Relaxed structures from a DFT study of AlCl3 adsorbed on α-cristobalite SiO2(101) with 4.9 single silanols per nm²

They can include metastable forms and reference structures, such as a clean host or a free molecule. Learned potentials proposed many of the starting structures, and made any amorphous part.

A slab (AlCl3H16O64Si32), relaxed in r2SCAN+rVV10 with the first 40 atoms held:
116
Lattice="12.8567 0 0 -2.0524 12.6918 0 0 0 29" pbc="T T F"
H 7.08 2.814 5
H 3.353 5.987 5
H -0.375 9.16 5
H 8.755 12.333 5
H 1.73 0.184 5.474
H 10.859 3.357 5.474
H 7.132 6.53 5.474
H 3.405 9.703 5.474
O 5.86 1.102 6.332
O 2.133 4.275 6.332
O 11.262 7.448 6.332
O 7.535 10.621 6.332
Si 6.589 2.542 6.355
Si 2.862 5.715 6.355
Si -0.866 8.888 6.355
Si 8.264 12.061 6.355
Si 2.254 0.294 6.843
O 9.267 0.518 6.773
Si 11.383 3.467 6.843
O 5.539 3.691 6.773
Si 7.656 6.64 6.843
O 1.812 6.864 6.773
Si 3.929 9.813 6.843
O 10.941 10.037 6.773
O 0 2.816 6.898
O 9.129 5.989 6.898
O 5.402 9.162 6.898
O 1.675 12.335 6.898
Si 5.232 0.017 7.345
O 2.383 1.84 7.29
Si 1.505 3.19 7.345
O 11.512 5.013 7.29
Si 10.634 6.363 7.345
O 7.785 8.186 7.29
Si 6.907 9.536 7.345
O 4.058 11.358 7.29
O 7.806 2.577 7.414
O 4.078 5.75 7.414
O 0.351 8.923 7.414
O 9.48 12.096 7.414
Si 1.644 8.065 7.849
Si 10.777 11.237 7.849
Si 9.107 1.72 7.854
O 10.409 2.674 7.865
Si 5.378 4.896 7.861
O 6.683 5.846 7.863
O 2.955 9.014 7.867
O -0.774 12.189 7.864
O 5.244 0.619 8.847
O 1.539 3.828 8.823
O 10.656 7.005 8.822
O 6.988 10.155 8.828
O 1.4 7.495 9.34
O 10.541 10.657 9.332
O 8.925 1.155 9.362
O 5.187 4.385 9.385
O 0.126 2.115 10.218
O 9.249 5.296 10.229
O 5.52 8.458 10.206
Si 4.595 0.356 10.303
Si 0.884 3.545 10.267
Si 10.007 6.73 10.27
Si 6.336 9.856 10.261
O 1.738 11.646 10.276
O -0.156 4.728 10.616
O 8.971 7.912 10.631
O 5.29 11.057 10.565
O 3.63 1.583 10.688
Si 9.43 1.348 10.892
Si 5.659 4.56 10.929
Si 1.9 7.658 10.867
Si 11.063 10.829 10.854
O 3.383 7.029 11.002
O -0.334 10.162 10.996
O 10.902 0.747 11.117
O 7.141 3.964 11.131
O -1.637 12.388 11.248
O 9.489 2.899 11.318
Si 4.89 7.483 11.332
O 2.036 9.207 11.309
O 5.793 0.309 11.404
Si 12.461 1.085 11.366
O 2.046 3.566 11.388
Si 8.692 4.302 11.389
O 5.736 6.112 11.407
O 11.18 6.745 11.38
O 7.443 9.863 11.427
Si 1.179 10.582 11.372
Si 5.098 12.202 11.671
O 8.392 0.508 11.826
Si 3.366 2.733 11.805
Si -0.383 5.857 11.758
O 0.903 6.839 11.839
Si 8.793 9.028 11.802
O 10.022 10.074 11.824
O 4.634 3.736 11.863
O 4.978 8.401 12.696
O -0.171 1.774 12.822
O 8.891 5.023 12.835
O 1.32 11.305 12.808
H 5.013 10.315 12.923
O 4.945 11.287 13.091
H 0.712 1.686 13.207
O 2.992 2.094 13.243
H 9.784 5.011 13.205
O -0.747 5.151 13.175
O 8.653 8.338 13.25
H 8.532 7.384 13.292
H -0.379 4.279 13.355
H 4.594 8.075 13.518
H 1.609 10.809 13.586
H 3.625 1.511 13.684
Cl 5.698 0.884 14.752
Al 4.477 11.632 14.866
Cl 3.079 10.039 15.184
Cl 6.22 11.442 16

A slab (AlCl3H16O64Si32), relaxed in r2SCAN+rVV10 with the first 40 atoms held:
116
Lattice="12.8567 0 0 -2.0524 12.6918 0 0 0 29" pbc="T T F"
H 7.08 2.814 5
H 3.353 5.987 5
H -0.375 9.16 5
H 8.755 12.333 5
H 1.73 0.184 5.474
H 10.859 3.357 5.474
H 7.132 6.53 5.474
H 3.405 9.703 5.474
O 5.86 1.102 6.332
O 2.133 4.275 6.332
O 11.262 7.448 6.332
O 7.535 10.621 6.332
Si 6.589 2.542 6.355
Si 2.862 5.715 6.355
Si -0.866 8.888 6.355
Si 8.264 12.061 6.355
Si 2.254 0.294 6.843
O 9.267 0.518 6.773
Si 11.383 3.467 6.843
O 5.539 3.691 6.773
Si 7.656 6.64 6.843
O 1.812 6.864 6.773
Si 3.929 9.813 6.843
O 10.941 10.037 6.773
O 0 2.816 6.898
O 9.129 5.989 6.898
O 5.402 9.162 6.898
O 1.675 12.335 6.898
Si 5.232 0.017 7.345
O 2.383 1.84 7.29
Si 1.505 3.19 7.345
O 11.512 5.013 7.29
Si 10.634 6.363 7.345
O 7.785 8.186 7.29
Si 6.907 9.536 7.345
O 4.058 11.358 7.29
O 7.806 2.577 7.414
O 4.078 5.75 7.414
O 0.351 8.923 7.414
O 9.48 12.096 7.414
Si 9.104 1.72 7.854
O 10.409 2.673 7.864
Si 5.373 4.889 7.85
O 6.679 5.842 7.865
Si 1.652 8.065 7.853
O 2.953 9.02 7.865
Si 10.781 11.242 7.858
O -0.772 12.193 7.862
O 5.254 0.654 8.825
O 1.567 3.844 8.812
O 10.636 6.974 8.843
O 6.928 10.164 8.83
O 5.126 4.302 9.332
O 8.907 1.16 9.356
O 1.465 7.491 9.357
O 10.599 10.716 9.377
O 0.114 2.113 10.149
Si 0.893 3.53 10.229
O 1.798 11.637 10.24
Si 4.603 0.381 10.271
O 9.144 5.336 10.262
Si 9.969 6.726 10.293
O 5.508 8.472 10.253
Si 6.275 9.899 10.279
O 3.559 1.563 10.62
O -0.169 4.707 10.561
O 5.249 11.1 10.622
O 9.02 7.968 10.672
Si 9.383 1.357 10.893
Si 5.641 4.468 10.857
Si 1.961 7.674 10.89
Si 11.077 10.906 10.917
O 7.103 3.81 11.005
O 10.873 0.769 11.099
O 3.432 7.071 11.123
O -0.306 10.296 11.139
O 5.793 6.027 11.25
Si 12.411 1.156 11.34
O 9.49 2.915 11.312
O 2.035 9.225 11.313
O 5.77 0.418 11.388
O 2.019 3.562 11.381
Si 8.608 4.272 11.371
O 11.164 6.67 11.396
Si 4.988 7.42 11.383
O 7.436 9.929 11.401
Si 1.246 10.632 11.396
O -1.672 12.466 11.353
Si -0.347 5.857 11.668
O 8.363 0.531 11.835
Si 3.336 2.694 11.761
O 4.605 3.69 11.829
O 0.913 6.834 11.815
Si 8.77 9.107 11.805
Si 5.029 12.238 11.757
O 10.035 10.113 11.856
O -0.248 2.012 12.733
O 8.733 5.016 12.794
O 5.209 8.08 12.85
O 1.474 11.338 12.844
H -0.473 3.982 12.955
O -0.533 4.957 13.094
H 0.594 1.877 13.192
O 2.962 1.997 13.179
H 6.09 7.986 13.237
O 8.422 8.463 13.247
H 2.366 11.268 13.213
O 4.662 11.549 13.184
H 3.338 1.132 13.375
H 5.125 10.745 13.438
H 9.037 4.559 13.593
H 9.1 7.948 13.706
Cl 11.27 7.421 14.659
Al 11.906 5.407 14.867
Cl 10.365 4.012 15.325
Cl 0.818 5.104 15.944

A slab (AlCl3H16O64Si32), relaxed in r2SCAN+rVV10 with the first 40 atoms held:
116
Lattice="12.8567 0 0 -2.0524 12.6918 0 0 0 29" pbc="T T F"
H 7.08 2.814 5
H 3.353 5.987 5
H -0.375 9.16 5
H 8.755 12.333 5
H 1.73 0.184 5.474
H 10.859 3.357 5.474
H 7.132 6.53 5.474
H 3.405 9.703 5.474
O 5.86 1.102 6.332
O 2.133 4.275 6.332
O 11.262 7.448 6.332
O 7.535 10.621 6.332
Si 6.589 2.542 6.355
Si 2.862 5.715 6.355
Si -0.866 8.888 6.355
Si 8.264 12.061 6.355
Si 2.254 0.294 6.843
O 9.267 0.518 6.773
Si 11.383 3.467 6.843
O 5.539 3.691 6.773
Si 7.656 6.64 6.843
O 1.812 6.864 6.773
Si 3.929 9.813 6.843
O 10.941 10.037 6.773
O 0 2.816 6.898
O 9.129 5.989 6.898
O 5.402 9.162 6.898
O 1.675 12.335 6.898
Si 5.232 0.017 7.345
O 2.383 1.84 7.29
Si 1.505 3.19 7.345
O 11.512 5.013 7.29
Si 10.634 6.363 7.345
O 7.785 8.186 7.29
Si 6.907 9.536 7.345
O 4.058 11.358 7.29
O 7.806 2.577 7.414
O 4.078 5.75 7.414
O 0.351 8.923 7.414
O 9.48 12.096 7.414
Si 9.102 1.722 7.853
O 10.411 2.668 7.865
Si 5.378 4.893 7.852
O 6.682 5.848 7.863
Si 1.646 8.063 7.851
O 2.953 9.015 7.864
Si 10.781 11.239 7.854
O -0.774 12.193 7.866
O 5.26 0.652 8.825
O 1.532 3.79 8.844
O 10.706 7.017 8.812
O 6.921 10.152 8.839
O 1.409 7.486 9.339
O 8.869 1.186 9.358
O 5.194 4.331 9.352
O 10.593 10.676 9.362
O 9.31 5.24 10.144
Si 10.053 6.674 10.233
O 5.443 8.493 10.242
O 1.8 11.637 10.231
Si 4.616 0.376 10.276
O 0.135 2.119 10.325
Si 0.924 3.536 10.316
Si 6.261 9.884 10.288
O 3.586 1.564 10.639
O 8.966 7.826 10.576
O -0.106 4.735 10.655
O 5.304 11.112 10.683
Si 9.394 1.342 10.881
Si 5.69 4.525 10.882
Si 1.939 7.652 10.861
Si 11.094 10.832 10.895
O 10.86 0.684 10.998
O 3.4 6.988 10.998
O 7.183 3.937 11.071
O -0.281 10.247 11.102
O 9.536 2.893 11.339
Si 8.727 4.287 11.328
O 5.797 6.084 11.302
O 2.086 9.211 11.261
O 5.783 0.392 11.39
Si 12.376 1.074 11.393
O 2.097 3.562 11.423
O 11.184 6.726 11.379
Si 4.91 7.436 11.358
O 7.461 9.818 11.385
Si 1.273 10.6 11.368
O -1.719 12.37 11.378
Si 8.797 8.992 11.665
Si 3.418 2.694 11.797
O 4.678 3.711 11.829
Si -0.35 5.876 11.778
O 0.91 6.882 11.844
O 10.066 9.957 11.811
Si 5.051 12.255 11.809
O 8.379 0.559 11.859
O 8.926 5.132 12.727
O 12.492 1.808 12.84
O 5.046 8.188 12.778
O 1.47 11.29 12.828
H 8.659 7.137 12.975
O 8.608 8.113 13.104
O 3.242 2.014 13.248
H 9.782 5.018 13.165
O -0.731 5.199 13.204
H 2.345 11.209 13.231
H 3.281 1.055 13.307
O 4.695 11.619 13.252
H -0.274 4.39 13.455
H 12.405 1.271 13.632
H 5.335 7.732 13.581
H 5.367 11.094 13.706
Cl 7.619 10.642 14.597
Al 8.215 8.618 14.866
Cl 6.648 7.275 15.377
Cl 9.99 8.329 15.935

A slab (AlCl3H16O64Si32), relaxed in r2SCAN+rVV10 with the first 40 atoms held:
116
Lattice="12.8567 0 0 -2.0524 12.6918 0 0 0 29" pbc="T T F"
H 7.08 2.814 5
H 3.353 5.987 5
H -0.375 9.16 5
H 8.755 12.333 5
H 1.73 0.184 5.474
H 10.859 3.357 5.474
H 7.132 6.53 5.474
H 3.405 9.703 5.474
O 5.86 1.102 6.332
O 2.133 4.275 6.332
O 11.262 7.448 6.332
O 7.535 10.621 6.332
Si 6.589 2.542 6.355
Si 2.862 5.715 6.355
Si -0.866 8.888 6.355
Si 8.264 12.061 6.355
Si 2.254 0.294 6.843
O 9.267 0.518 6.773
Si 11.383 3.467 6.843
O 5.539 3.691 6.773
Si 7.656 6.64 6.843
O 1.812 6.864 6.773
Si 3.929 9.813 6.843
O 10.941 10.037 6.773
O 0 2.816 6.898
O 9.129 5.989 6.898
O 5.402 9.162 6.898
O 1.675 12.335 6.898
Si 5.232 0.017 7.345
O 2.383 1.84 7.29
Si 1.505 3.19 7.345
O 11.512 5.013 7.29
Si 10.634 6.363 7.345
O 7.785 8.186 7.29
Si 6.907 9.536 7.345
O 4.058 11.358 7.29
O 7.806 2.577 7.414
O 4.078 5.75 7.414
O 0.351 8.923 7.414
O 9.48 12.096 7.414
Si 1.654 8.066 7.849
Si 10.78 11.235 7.846
Si 9.109 1.72 7.851
O 10.41 2.676 7.865
Si 5.372 4.889 7.853
O 6.679 5.84 7.865
O 2.952 9.026 7.861
O -0.78 12.199 7.865
O 5.263 0.671 8.819
O 1.486 3.851 8.814
O 10.664 6.988 8.834
O 6.914 10.176 8.828
O 5.133 4.298 9.339
O 1.49 7.485 9.343
O 10.59 10.632 9.332
O 8.963 1.144 9.354
O 1.737 11.719 10.223
Si 4.592 0.43 10.261
Si 0.875 3.681 10.287
O 9.17 5.391 10.278
Si 10.004 6.779 10.291
O 5.527 8.514 10.303
Si 6.282 9.945 10.295
O 0.124 2.237 10.363
O 3.575 1.642 10.593
O -0.152 4.862 10.647
O 9.005 8.008 10.605
O 5.269 11.155 10.645
Si 9.413 1.386 10.891
Si 5.669 4.485 10.857
Si 1.991 7.726 10.867
Si -1.751 10.831 10.852
O 7.137 3.834 10.992
O 3.447 7.083 11.116
O -0.277 10.233 11.076
O 10.898 0.794 11.182
O 5.814 6.046 11.227
O 2.14 9.301 11.198
O -1.629 12.42 11.166
Si 12.457 1.083 11.34
O 9.534 2.952 11.253
O 2.092 3.72 11.34
Si 8.644 4.298 11.346
Si 1.261 10.643 11.344
O 5.747 0.432 11.391
O 11.149 6.782 11.431
Si 4.996 7.433 11.399
O 7.469 10 11.393
Si 3.341 2.778 11.723
O 8.357 0.614 11.828
Si -0.339 5.995 11.812
O 0.908 7.018 11.822
Si 8.776 9.122 11.761
O 10.07 10.092 11.837
Si 5.036 12.302 11.77
O 4.663 3.695 11.861
O 8.784 4.988 12.81
O 1.438 11.309 12.816
O -0.047 1.612 12.917
O 5.198 8.028 12.891
H 0.915 1.811 13.069
O 2.801 2.063 13.095
H 6.103 8.058 13.227
O 8.414 8.418 13.179
H 2.297 11.2 13.241
O 4.703 11.67 13.226
O -0.385 5.36 13.286
H 3.246 1.28 13.438
H 8.915 7.64 13.443
H 8.954 4.397 13.552
H 11.779 4.755 13.575
H 5.389 11.191 13.698
Cl 8.787 12.244 14.303
Al 11.902 1.353 14.541
Cl 10.6 3.05 14.699
Cl 0.639 1.379 15.901

A slab (H16O64Si32), relaxed in r2SCAN+rVV10 with the first 40 atoms held:
112
Lattice="12.8567 0 0 -2.0524 12.6918 0 0 0 25" pbc="T T F"
H 7.08 2.814 5
H 3.353 5.987 5
H -0.375 9.16 5
H 8.755 12.333 5
H 1.73 0.184 5.474
H 10.859 3.357 5.474
H 7.132 6.53 5.474
H 3.405 9.703 5.474
O 5.86 1.102 6.332
O 2.133 4.275 6.332
O 11.262 7.448 6.332
O 7.535 10.621 6.332
Si 6.589 2.542 6.355
Si 2.862 5.715 6.355
Si -0.866 8.888 6.355
Si 8.264 12.061 6.355
Si 2.254 0.294 6.843
O 9.267 0.518 6.773
Si 11.383 3.467 6.843
O 5.539 3.691 6.773
Si 7.656 6.64 6.843
O 1.812 6.864 6.773
Si 3.929 9.813 6.843
O 10.941 10.037 6.773
O 0 2.816 6.898
O 9.129 5.989 6.898
O 5.402 9.162 6.898
O 1.675 12.335 6.898
Si 5.232 0.017 7.345
O 2.383 1.84 7.29
Si 1.505 3.19 7.345
O 11.512 5.013 7.29
Si 10.634 6.363 7.345
O 7.785 8.186 7.29
Si 6.907 9.536 7.345
O 4.058 11.358 7.29
O 7.806 2.577 7.414
O 4.078 5.75 7.414
O 0.351 8.923 7.414
O 9.48 12.096 7.414
Si 10.775 11.237 7.849
Si 9.107 1.719 7.852
O 10.408 2.676 7.863
Si 5.378 4.893 7.854
O 6.68 5.847 7.863
Si 1.65 8.066 7.854
O 2.953 9.02 7.864
O -0.774 12.187 7.866
O 5.257 0.623 8.841
O 1.532 3.828 8.825
O 10.668 7.009 8.82
O 6.926 10.18 8.822
O 10.53 10.661 9.337
O 8.931 1.152 9.353
O 5.19 4.33 9.358
O 1.453 7.51 9.361
O 0.114 2.129 10.237
O 9.204 5.333 10.211
O 5.466 8.518 10.232
Si 4.613 0.397 10.301
Si 0.871 3.561 10.268
Si 9.989 6.749 10.254
Si 6.258 9.933 10.265
O 1.734 11.692 10.304
O 3.612 1.625 10.618
O -0.165 4.753 10.606
O 8.966 7.949 10.59
O 5.247 11.141 10.611
Si 9.407 1.367 10.887
Si 5.667 4.543 10.893
Si 1.918 7.693 10.902
Si 11.035 10.836 10.863
O -0.353 10.185 11.014
O 10.88 0.756 11.135
O 7.14 3.935 11.134
O 3.398 7.1 11.131
O 9.525 2.935 11.263
O 5.777 6.109 11.274
O 2.009 9.249 11.339
O -1.673 12.392 11.268
O 5.767 0.399 11.43
Si 12.433 1.098 11.376
O 2.031 3.594 11.395
Si 8.688 4.309 11.364
O 11.147 6.755 11.385
Si 4.942 7.487 11.373
O 7.423 9.935 11.386
Si 1.159 10.622 11.37
Si -0.396 5.883 11.745
Si 8.732 9.06 11.746
O 8.351 0.6 11.83
Si 3.362 2.748 11.757
O 4.62 3.76 11.845
O 0.878 6.876 11.836
O 10.008 10.052 11.838
Si 5.061 12.252 11.784
O -0.183 1.783 12.837
O 8.915 5.02 12.816
O 5.137 8.191 12.832
O 1.287 11.36 12.819
H 0.725 1.746 13.168
O 3.015 2.032 13.179
H 9.814 4.964 13.168
O -0.752 5.169 13.166
H 6.039 8.192 13.182
O 8.387 8.322 13.155
H 4.837 10.581 13.244
O 4.92 11.54 13.228
H -0.383 4.294 13.327
H 8.693 7.413 13.264
H 3.468 1.205 13.375
H 1.236 10.817 13.608
